Relaxed point defects in RbPd2 (Cmcm)

Each is one defect in a periodic cell, named by the atoms that it adds and removes. Nearby atoms may have rearranged, and its site needn't be the most stable one. Unless it was free, the lattice is the bulk crystal's, which may come from another functional.

One interstitial H atom (HPd24Rb12), relaxed in r2SCAN with the lattice free:
37
Lattice="6.9121 -5.8633 5.3652 6.913 -5.8304 -5.3303 6.9788 5.9097 5.3295" pbc="T T T"
Pd 6.923 -5.836 -2.61
Rb 4.627 -3.032 -1.361
Rb 11.591 -8.913 -1.309
Pd 9.248 -6.108 -1.281
Rb 9.256 -3.046 -1.284
Pd 6.927 -5.852 0.043
Pd 11.563 -5.835 0.046
Pd 4.666 0.036 0.03
Pd 9.277 0.038 0.027
Pd 13.847 0.099 0.024
Rb 6.9 -2.752 1.328
Rb 11.663 -2.737 1.276
Rb 13.917 -8.582 1.356
Pd 9.247 -5.569 1.375
Pd 13.878 -5.528 1.376
Pd 2.358 0.285 1.426
Pd 6.967 0.307 1.365
Pd 11.579 0.327 1.371
Pd 6.919 -5.834 2.695
Pd 11.571 -5.798 2.716
Pd 16.181 -5.79 2.714
Pd 4.663 0.031 2.71
Pd 9.27 0.123 2.702
Rb 9.351 -2.915 3.882
Rb 7.058 2.852 3.942
Pd 18.491 -6.062 4.041
Pd 9.263 -5.999 4.011
Rb 13.86 -3.026 4.045
Pd 6.968 -0.207 4.042
Pd 11.588 -0.173 4.037
Pd 13.88 -6.081 4.05
H 8.457 -5.099 5.336
Pd 9.28 0.075 5.373
Rb 16.233 -2.71 6.619
Rb 11.528 -2.74 6.716
Pd 11.585 0.319 6.705
Rb 9.294 3.142 6.694
